Relaxed structures: F-43m LiZnP(110) on Fm-3m ThO2(110)

1 cell of LiZnP(110) on 1 of ThO2(110), with [1-10] along [1-10]; the film is strained by −1.8% and −1.8% in the plane and +0.8% along its normal. The learned potential PET-MAD placed the film on the substrate, for up to three pairs of terminations. DFT then relaxed up to 6 Å on each side of the interface, with the rest of the substrate held and the rest of the film rigid, and the same atoms of each slab alone.

The interface (11 Li, 20 O, 11 P, 10 Th and 11 Zn atoms), relaxed in r2SCAN+rVV10:
63
Lattice="3.9524 0 0 0 5.5896 0 0 0 56" pbc="T T F"
O 0 1.472 7.609
O 0 4.104 7.612
Th 1.982 2.789 7.715
Th 0.002 5.585 9.386
O 1.979 1.411 9.511
O 1.977 4.168 9.512
O 3.951 1.395 11.486
Th 1.978 2.793 11.505
O 3.952 4.188 11.484
Th 0 0 13.455
O 1.976 1.397 13.455
O 1.976 4.192 13.455
O 0 1.397 15.431
Th 1.976 2.795 15.431
O 0 4.192 15.431
Th 0 0 17.407
O 1.976 1.397 17.407
O 1.976 4.192 17.407
O 0 1.397 19.384
Th 1.976 2.795 19.384
O 0 4.192 19.384
Th 0 5.584 21.342
O 1.976 1.395 21.352
O 1.976 4.191 21.358
O 0 1.371 23.314
O 0 4.176 23.345
Th 1.976 2.767 23.364
O 1.977 1.278 25.164
Th 0.001 5.563 25.222
O 1.977 4.143 25.403
Li 1.977 2.571 26.595
P 0.002 1.257 27.931
Zn 1.978 0.103 28.368
Zn 0.002 2.605 29.941
P 1.978 3.966 29.945
Li 0.002 5.379 30.048
P 0.003 1.213 31.998
Li 1.979 2.632 31.997
Zn 1.979 5.388 31.994
Zn 0.003 2.603 34.023
P 1.979 4.005 34.025
Li 0.002 5.42 34.023
Zn 1.979 5.397 36.05
P 0.003 1.21 36.052
Li 1.978 2.625 36.05
Zn 0.003 2.603 38.076
P 1.979 4.005 38.079
Li 0.002 5.42 38.077
P 0.003 1.21 40.105
Li 1.978 2.625 40.104
Zn 1.979 5.397 40.103
Zn 0.003 2.603 42.13
P 1.979 4.005 42.132
Li 0.002 5.42 42.131
P 0.003 1.216 44.137
Li 1.98 2.63 44.149
Zn 1.978 5.405 44.138
Li 0.002 5.382 46.107
Zn 0.004 2.555 46.208
P 1.979 3.971 46.199
Zn 1.978 0.145 47.782
P 0.003 1.239 48.238
Li 1.978 2.713 48.423

The strained slab of F-43m LiZnP(110) alone (11 Li, 11 P and 11 Zn atoms), relaxed in r2SCAN+rVV10:
33
Lattice="3.9524 0 0 0 5.5896 0 0 0 34.56" pbc="T T F"
Li 1.978 2.72 6.89
P 0.002 1.218 7.089
Zn 1.979 0.133 7.574
Zn 0.003 2.546 9.122
P 1.979 3.959 9.154
Li 0.003 5.379 9.229
P 0.003 1.198 11.212
Li 1.979 2.621 11.199
Zn 1.979 5.39 11.216
Zn 0.003 2.586 13.227
P 1.979 3.988 13.229
Li 0.002 5.403 13.227
P 0.003 1.193 15.256
Li 1.978 2.608 15.254
Zn 1.979 5.381 15.253
Zn 0.003 2.586 17.28
P 1.979 3.988 17.282
Li 0.002 5.403 17.281
P 0.003 1.193 19.309
Li 1.978 2.608 19.308
Zn 1.979 5.381 19.307
Zn 0.003 2.586 21.334
P 1.979 3.988 21.336
Li 0.002 5.403 21.335
P 0.003 1.199 23.341
Zn 1.979 5.389 23.342
Li 1.98 2.614 23.353
Li 0.002 5.365 25.311
Zn 0.004 2.538 25.412
P 1.979 3.955 25.403
Zn 1.978 0.128 26.986
P 0.003 1.223 27.442
Li 1.978 2.697 27.627
